Relaxed point defects in Al16P15As (P2/m)

Each is one defect in a periodic cell, named by the atoms that it adds and removes. Nearby atoms may have rearranged, and its site needn't be the most stable one. Unless it was free, the lattice is the bulk crystal's, which may come from another functional.

One Al vacancy (Al127As8P120, net moment 1 μB), relaxed in r2SCAN:
255
Lattice="6.375 -7.7511 0.0016 6.375 7.7511 0.0016 -3.1334 0 53.8322" pbc="T T T"
P 2.573 0 0.823
P 9.188 -3.866 1.048
P 9.188 3.866 1.048
P 9.162 0 1.136
Al 6.797 -3.872 1.173
Al 6.81 0 1.156
Al 6.797 3.872 1.173
As 6.037 -6.01 2.008
As 6.037 6.01 2.008
Al 3.491 -1.86 2.099
Al 3.491 1.86 2.099
Al 10.01 -1.945 2.209
Al 10.01 1.945 2.209
As 5.931 -1.924 2.305
As 5.931 1.924 2.305
Al 6.764 -5.876 4.378
P 2.771 -1.925 4.377
P 9.165 -1.946 4.435
P 2.771 1.925 4.377
P 9.165 1.946 4.435
Al 6.764 5.876 4.378
Al 6.782 -1.94 4.566
Al 6.782 1.94 4.566
Al 3.599 -3.858 5.532
Al 3.581 0 5.534
Al 3.599 3.858 5.532
P 5.984 -3.931 5.56
Al 9.972 0 5.558
P 12.35 0 5.592
P 5.984 3.931 5.56
P 5.97 0 5.655
P 2.806 -3.866 7.781
Al 6.79 -3.903 7.803
Al 0.415 0 7.82
P 2.803 0 7.788
P 9.177 0 7.804
P 2.806 3.866 7.781
Al 6.79 3.903 7.803
Al 6.789 0 7.867
P 6 -1.961 8.944
Al 3.61 -1.936 8.918
Al 9.983 -1.944 8.918
Al 3.61 1.936 8.918
Al 9.983 1.944 8.918
P 6 1.961 8.944
P 5.996 -5.819 8.951
P 5.996 5.819 8.951
Al 6.812 -5.815 11.185
P 2.826 -1.937 11.166
Al 6.811 -1.948 11.18
P 9.199 -1.941 11.166
P 2.826 1.937 11.166
Al 6.811 1.948 11.18
P 9.199 1.941 11.166
Al 6.812 5.815 11.185
Al 3.63 -3.875 12.291
P 6.019 -3.879 12.312
P -0.357 0 12.308
Al 3.632 0 12.29
P 6.021 0 12.296
Al 10.005 0 12.288
Al 3.63 3.875 12.291
P 6.019 3.879 12.312
P 2.846 -3.875 14.537
Al 6.833 -3.877 14.547
Al 0.458 0 14.544
P 2.847 0 14.536
Al 6.832 0 14.537
P 9.221 0 14.535
P 2.846 3.875 14.537
Al 6.833 3.877 14.547
P 6.041 -5.814 15.673
Al 3.653 -1.937 15.659
P 6.041 -1.936 15.669
Al 10.027 -1.937 15.659
Al 3.653 1.937 15.659
P 6.041 1.936 15.669
Al 10.027 1.937 15.659
P 6.041 5.814 15.673
Al 6.854 -5.814 17.91
P 2.868 -1.938 17.904
Al 6.854 -1.937 17.907
P 9.243 -1.937 17.905
P 2.868 1.938 17.904
Al 6.854 1.937 17.907
P 9.243 1.937 17.905
Al 6.854 5.814 17.91
Al 3.675 -3.876 19.024
P 6.063 -3.875 19.035
P -0.312 0 19.035
Al 3.675 0 19.025
P 6.063 0 19.036
Al 10.049 0 19.026
Al 3.675 3.876 19.024
P 6.063 3.875 19.035
P 2.89 -3.876 21.269
Al 6.875 -3.875 21.275
Al 0.5 0 21.274
P 2.89 0 21.27
Al 6.875 0 21.275
P 9.265 0 21.271
P 2.89 3.876 21.269
Al 6.875 3.875 21.275
Al 3.698 -5.813 22.388
P 6.086 -5.813 22.403
Al 3.698 -1.938 22.388
P 6.085 -1.938 22.403
Al 3.698 1.938 22.388
P 6.085 1.938 22.403
Al 3.698 5.813 22.388
P 6.086 5.813 22.403
Al 0.524 -1.938 24.643
P 2.899 -1.938 24.63
Al 6.9 -1.938 24.645
P 9.274 -1.938 24.632
Al 0.524 1.938 24.643
P 2.899 1.938 24.63
Al 6.9 1.938 24.645
P 9.274 1.938 24.632
Al 3.731 -3.876 25.707
P 6.118 -3.875 25.74
P -0.257 0 25.738
Al 3.731 0 25.707
P 6.118 0 25.74
Al 10.106 0 25.709
Al 3.731 3.876 25.707
P 6.118 3.875 25.74
P 3.5 -3.875 28.084
Al 5.886 -3.876 28.116
Al -0.489 0 28.115
P 3.5 0 28.084
Al 5.886 0 28.116
P 9.875 0 28.085
P 3.5 3.875 28.084
Al 5.886 3.876 28.116
P 0.343 -1.938 29.192
Al 2.718 -1.938 29.179
P 6.718 -1.938 29.193
Al 9.093 -1.938 29.18
P 0.343 1.938 29.192
Al 2.718 1.938 29.179
P 6.718 1.938 29.193
Al 9.093 1.938 29.18
P 3.532 -5.813 31.42
Al 5.92 -5.813 31.435
P 3.532 -1.938 31.42
Al 5.92 -1.938 31.435
P 3.532 1.938 31.42
Al 5.92 1.938 31.435
P 3.532 5.813 31.42
Al 5.92 5.813 31.435
Al 2.742 -3.875 32.549
Al 2.742 0 32.548
Al 9.117 0 32.549
Al 2.742 3.875 32.549
P 6.728 -3.876 32.554
P 0.353 0 32.552
P 6.728 0 32.554
P 6.728 3.876 32.554
P 3.554 -3.875 34.788
Al 5.943 -3.876 34.799
Al -0.432 0 34.797
P 3.554 0 34.788
Al 5.943 0 34.798
P 9.929 0 34.788
P 3.554 3.875 34.788
Al 5.943 3.876 34.799
Al 2.763 -5.814 35.913
P 0.374 -1.937 35.919
Al 2.763 -1.937 35.916
P 6.749 -1.938 35.919
P 0.374 1.937 35.919
Al 2.763 1.937 35.916
P 6.749 1.938 35.919
Al 2.763 5.814 35.913
P 3.577 -5.814 38.151
Al -0.409 -1.937 38.164
P 3.576 -1.936 38.155
Al 5.965 -1.937 38.165
Al -0.409 1.937 38.164
P 3.576 1.936 38.155
Al 5.965 1.937 38.165
P 3.577 5.814 38.151
Al 2.785 -3.877 39.276
P 6.771 -3.875 39.286
P 0.396 0 39.289
Al 2.785 0 39.286
P 6.77 0 39.287
Al 9.16 0 39.279
Al 2.785 3.877 39.276
P 6.771 3.875 39.286
P 3.599 -3.879 41.511
Al 5.987 -3.875 41.532
Al -0.387 0 41.536
P 3.596 0 41.527
Al 5.986 0 41.534
P 9.974 0 41.515
P 3.599 3.879 41.511
Al 5.987 3.875 41.532
Al 2.806 -5.815 42.639
Al 2.807 -1.948 42.643
Al 2.807 1.948 42.643
Al 2.806 5.815 42.639
P 0.418 -1.941 42.657
P 6.792 -1.937 42.657
P 0.418 1.941 42.657
P 6.792 1.937 42.657
P 3.622 -5.819 44.872
P 3.618 -1.961 44.88
Al -0.366 -1.944 44.906
Al 6.007 -1.936 44.905
Al -0.366 1.944 44.906
Al 6.007 1.936 44.905
P 3.618 1.961 44.88
P 3.622 5.819 44.872
Al 2.828 -3.903 46.02
P 6.812 -3.866 46.042
P 0.44 0 46.02
Al 2.829 0 45.956
P 6.815 0 46.035
Al 9.202 0 46.003
Al 2.828 3.903 46.02
P 6.812 3.866 46.042
P -2.732 0 48.231
P 3.647 0 48.168
P 3.634 -3.931 48.263
Al 6.019 -3.858 48.292
Al -0.355 0 48.265
Al 6.036 0 48.289
P 3.634 3.931 48.263
Al 6.019 3.858 48.292
Al 2.835 -1.94 49.257
Al 2.835 1.94 49.257
Al 2.853 -5.876 49.445
P 0.452 -1.946 49.388
P 6.846 -1.924 49.446
P 0.452 1.946 49.388
P 6.846 1.924 49.446
Al 2.853 5.876 49.445
As 3.686 -1.924 51.518
As 3.686 1.924 51.518
Al -0.393 -1.945 51.614
Al -0.393 1.945 51.614
Al 6.127 -1.86 51.724
Al 6.127 1.86 51.724
As 3.581 -6.01 51.815
As 3.581 6.01 51.815
Al 2.821 -3.872 52.651
P 0.455 0 52.688
Al 2.808 0 52.668
Al 2.821 3.872 52.651
P 0.429 -3.866 52.775
P 0.429 3.866 52.775
P 7.044 0 53
Al -3.133 0 53.826
